Relaxed structures: F-43m YNiSb(100) on P21/c TaON(11-1)

4 cells of YNiSb(100) on 2 of TaON(11-1), with [010] along [101]; the film is strained by +4.2% and +0.0% in the plane and −0.7% along its normal. The learned potential PET-MAD placed the film on the substrate, for up to three pairs of terminations. DFT then relaxed up to 6 Å on each side of the interface, with the rest of the substrate held and the rest of the film rigid, and the same atoms of each slab alone.

The interface (48 N, 28 Ni, 48 O, 28 Sb, 48 Ta and 28 Y atoms), relaxed in r2SCAN+rVV10:
228
Lattice="6.5438 0 0 -0.3362 12.6887 0 0 0 53.76" pbc="T T F"
O 4.089 2.143 7.035
O 0.649 8.487 7.035
N 1.186 1.317 7.333
N 4.29 7.661 7.333
N 5.754 4.385 7.377
N 2.314 10.729 7.377
O 5.665 0.135 7.792
Ta 5.869 2.36 7.802
O 2.225 6.479 7.792
Ta 2.429 8.705 7.802
Ta 4.271 5.789 8.045
Ta 0.831 12.133 8.045
O 2.901 4.214 8.084
O 6.005 10.558 8.084
Ta 0.931 5.063 8.349
Ta 4.035 11.407 8.349
Ta 2.66 2.187 8.38
Ta 5.764 8.532 8.38
N 3.007 0.143 8.815
N 6.111 6.487 8.815
N 0.81 3.153 9.052
N 3.914 9.498 9.052
O 4.774 2.341 9.401
O 1.334 8.686 9.401
O 3.967 6.031 9.976
O 0.528 12.375 9.976
N 1.282 5.365 10.366
N 4.386 11.709 10.366
N 2.562 2.02 10.551
N 5.666 8.365 10.551
Ta 5.969 6.264 10.855
Ta 2.529 12.609 10.855
Ta 1.175 3.397 11.097
O 5.7 4.272 11.066
Ta 4.279 9.741 11.097
O 2.26 10.617 11.066
Ta 4.399 2.723 11.323
Ta 0.959 9.067 11.323
O 6.407 1.862 11.408
O 2.967 8.206 11.408
Ta 2.67 6.247 11.595
Ta 5.774 12.591 11.595
N 3.019 4.136 11.851
N 6.123 10.48 11.851
N 4.255 0.787 12.079
N 0.815 7.132 12.079
O 1.554 0.071 12.41
O 4.658 6.415 12.41
O 0.877 3.72 13.083
O 3.981 10.065 13.083
N 4.733 3.007 13.417
N 1.293 9.351 13.417
N 2.523 6.002 13.647
N 5.626 12.346 13.647
Ta 2.867 3.895 13.904
Ta 5.971 10.239 13.904
O 2.597 1.918 14.135
O 5.701 8.262 14.135
Ta 4.587 1.079 14.178
Ta 1.147 7.424 14.178
Ta 1.284 0.358 14.38
O 6.378 5.863 14.423
Ta 4.388 6.702 14.38
O 2.938 12.207 14.423
Ta 6.108 3.886 14.653
Ta 2.668 10.23 14.653
N 6.453 1.779 14.911
N 3.013 8.124 14.911
N 4.243 4.774 15.141
N 0.803 11.119 15.141
O 1.554 4.061 15.475
O 4.658 10.405 15.475
O 4.317 1.366 16.148
O 0.877 7.71 16.148
N 1.629 0.652 16.482
N 4.733 6.997 16.482
N 5.963 3.648 16.712
N 2.523 9.992 16.712
Ta 6.307 1.541 16.969
Ta 2.867 7.885 16.969
Ta 4.587 5.069 17.243
O 2.597 5.908 17.2
Ta 1.147 11.414 17.243
O 5.701 12.252 17.2
Ta 1.284 4.348 17.445
Ta 4.388 10.692 17.445
O 3.274 3.509 17.488
O -0.166 9.853 17.488
Ta 3.004 1.532 17.718
Ta 6.108 7.876 17.718
N -0.091 5.769 17.975
N 3.013 12.114 17.975
N 1.139 2.42 18.206
N 4.243 8.765 18.206
O 4.994 1.707 18.54
O 1.554 8.051 18.54
O 4.317 5.356 19.212
O 0.877 11.701 19.212
N 1.649 4.643 19.549
N 4.727 10.978 19.54
N 2.854 1.312 19.773
N 5.959 7.624 19.782
Ta 6.321 5.526 20.041
Ta 2.864 11.872 20.019
O 2.581 9.906 20.248
Ta 1.485 2.726 20.302
O 6.035 3.556 20.253
Ta 4.57 9.043 20.299
Ta 4.711 2.008 20.515
O 3.273 7.482 20.516
Ta 1.27 8.324 20.51
O 0.165 1.169 20.567
Ta 3.031 5.521 20.812
Ta 6.085 11.866 20.755
N 3.338 3.418 21.102
N -0.128 9.74 21.068
N 4.565 0.073 21.25
N 1.161 6.377 21.306
O 5.027 5.697 21.625
O 1.535 12.069 21.587
O 1.201 3.101 22.284
O 4.238 9.295 22.265
N 1.663 8.578 22.513
N 5.108 2.28 22.61
N 5.905 11.616 22.789
N 2.973 5.391 22.94
Ta 6.218 9.523 23.129
Ta 3.242 3.19 23.19
Ta 4.978 0.371 23.339
O 2.973 1.18 23.362
Ta 1.506 6.708 23.427
Ta 1.222 12.302 23.506
O 6.07 7.517 23.563
Ta 4.875 5.846 23.657
O 0.27 5.181 23.849
Ta 2.875 9.507 23.804
O 3.213 11.594 23.751
Ta -0.003 3.013 23.857
N 0.254 1.025 24.228
N 1.077 10.431 24.214
N 4.756 3.988 24.415
O 4.795 9.724 24.605
O 1.931 3.096 24.653
N 2.414 7.877 24.826
Ni 3.345 12.566 25.457
Ni 3.458 6.447 25.558
Y 1.729 1.773 26.506
Y 5.131 10.751 26.587
Y 5.123 4.525 26.794
Sb 5.043 1.388 26.93
Y 1.583 8.126 26.947
Sb 1.881 4.922 27.024
Sb 5.054 7.702 27.041
Sb 1.781 11.236 27.064
Ni 0.266 0.001 28.396
Ni 3.456 3.078 28.4
Ni 0.137 6.281 28.546
Ni 3.408 9.479 28.492
Sb 1.861 1.542 29.942
Y 5.149 1.53 30.032
Sb 5.114 4.679 30.018
Sb 4.958 11.047 29.96
Y 1.841 4.68 30.069
Sb 1.739 7.884 30.057
Y 5.001 7.865 30.084
Y 1.656 11.076 30.073
Ni 0.228 3.112 31.614
Ni 3.416 6.285 31.614
Ni 0.06 9.457 31.614
Ni 3.248 12.629 31.614
Y 1.907 1.525 33.16
Sb 5.181 1.525 33.17
Sb 1.825 4.697 33.17
Y 5.095 4.697 33.16
Y 1.739 7.87 33.16
Sb 5.013 7.869 33.17
Sb 1.657 11.041 33.17
Y 4.927 11.042 33.16
Ni 3.5 3.112 34.747
Ni 0.144 6.285 34.747
Ni 3.332 9.457 34.747
Ni -0.024 12.629 34.747
Sb 1.909 1.525 36.303
Y 5.179 1.525 36.294
Y 1.823 4.697 36.294
Sb 5.097 4.697 36.303
Sb 1.741 7.869 36.303
Y 5.011 7.87 36.294
Y 1.655 11.042 36.294
Sb 4.928 11.041 36.303
Ni 0.228 3.112 37.881
Ni 3.416 6.285 37.881
Ni 0.06 9.457 37.881
Ni 3.248 12.629 37.881
Y 1.907 1.525 39.428
Sb 5.181 1.525 39.437
Sb 1.825 4.697 39.437
Y 5.095 4.697 39.428
Y 1.739 7.87 39.428
Sb 5.013 7.869 39.437
Sb 1.657 11.041 39.437
Y 4.927 11.042 39.428
Ni 3.5 3.112 41.014
Ni 0.144 6.285 41.014
Ni 3.332 9.457 41.014
Ni -0.024 12.629 41.014
Sb 1.904 1.517 42.554
Y 5.176 1.532 42.551
Y 1.828 4.692 42.551
Sb 5.101 4.705 42.553
Sb 1.736 7.861 42.554
Y 5.008 7.877 42.551
Y 1.66 11.036 42.551
Sb 4.933 11.049 42.553
Ni 0.23 3.113 44.117
Ni 3.419 6.287 44.114
Ni 0.062 9.458 44.117
Ni 3.251 12.631 44.114
Y 1.833 1.457 45.643
Y 5.179 4.771 45.64
Y 1.665 7.801 45.643
Y 5.011 11.116 45.64
Sb 5.166 1.543 45.724
Sb 1.844 4.685 45.723
Sb 4.998 7.887 45.724
Sb 1.676 11.03 45.723
Ni 3.501 3.113 46.741
Ni 3.333 9.458 46.741

The strained slab of F-43m YNiSb(100) alone (28 Ni, 28 Sb and 28 Y atoms), relaxed in r2SCAN+rVV10:
84
Lattice="6.5438 0 0 -0.3362 12.6887 0 0 0 34.56" pbc="T T F"
Ni 3.385 6.224 6.882
Ni 3.217 12.569 6.882
Y 1.804 1.525 7.911
Sb 5.156 1.472 7.864
Sb 1.779 4.635 7.865
Y 5.131 4.583 7.911
Sb 4.988 7.817 7.864
Y 1.636 7.87 7.911
Y 4.963 10.927 7.911
Sb 1.611 10.979 7.865
Ni 3.468 3.053 9.502
Ni 0.113 6.225 9.501
Ni 3.301 9.397 9.502
Ni -0.055 12.57 9.501
Sb 1.869 1.475 11.021
Y 5.138 1.459 11.011
Y 1.799 4.648 11.011
Sb 5.069 4.632 11.021
Sb 1.701 7.819 11.021
Y 4.97 7.803 11.011
Y 1.631 10.992 11.011
Sb 4.901 10.976 11.021
Ni 0.197 3.053 12.592
Ni 3.385 6.226 12.592
Ni 0.029 9.398 12.592
Ni 3.217 12.57 12.592
Y 1.876 1.466 14.139
Sb 5.15 1.466 14.149
Sb 1.794 4.638 14.149
Y 5.064 4.638 14.139
Y 1.708 7.81 14.139
Sb 4.982 7.81 14.149
Sb 1.626 10.982 14.149
Y 4.896 10.982 14.139
Ni 3.469 3.053 15.726
Ni 0.113 6.226 15.726
Ni 3.301 9.398 15.726
Ni -0.055 12.57 15.726
Sb 1.878 1.466 17.282
Y 5.148 1.466 17.273
Y 1.792 4.638 17.273
Sb 5.066 4.638 17.282
Sb 1.71 7.81 17.282
Y 4.98 7.81 17.273
Y 1.624 10.982 17.273
Sb 4.898 10.982 17.282
Ni 0.197 3.053 18.86
Ni 3.385 6.226 18.86
Ni 0.029 9.398 18.86
Ni 3.217 12.57 18.86
Y 1.876 1.466 20.406
Sb 5.15 1.466 20.416
Sb 1.794 4.638 20.416
Y 5.064 4.638 20.406
Y 1.708 7.81 20.406
Sb 4.982 7.81 20.416
Sb 1.626 10.982 20.416
Y 4.896 10.982 20.406
Ni 3.469 3.053 21.993
Ni 0.113 6.226 21.993
Ni 3.301 9.398 21.993
Ni -0.055 12.57 21.993
Sb 1.873 1.458 23.533
Y 5.145 1.473 23.53
Y 1.797 4.633 23.53
Sb 5.071 4.646 23.532
Sb 1.705 7.802 23.533
Y 4.977 7.818 23.53
Y 1.629 10.977 23.53
Sb 4.903 10.99 23.532
Ni 0.199 3.054 25.095
Ni 3.388 6.228 25.092
Ni 0.031 9.399 25.095
Ni 3.22 12.572 25.092
Y 1.802 1.398 26.622
Y 5.148 4.712 26.619
Y 1.634 7.742 26.622
Y 4.98 11.057 26.619
Sb 5.135 1.484 26.703
Sb 1.813 4.626 26.702
Sb 4.967 7.828 26.703
Sb 1.645 10.97 26.702
Ni 3.47 3.054 27.72
Ni 3.302 9.399 27.72
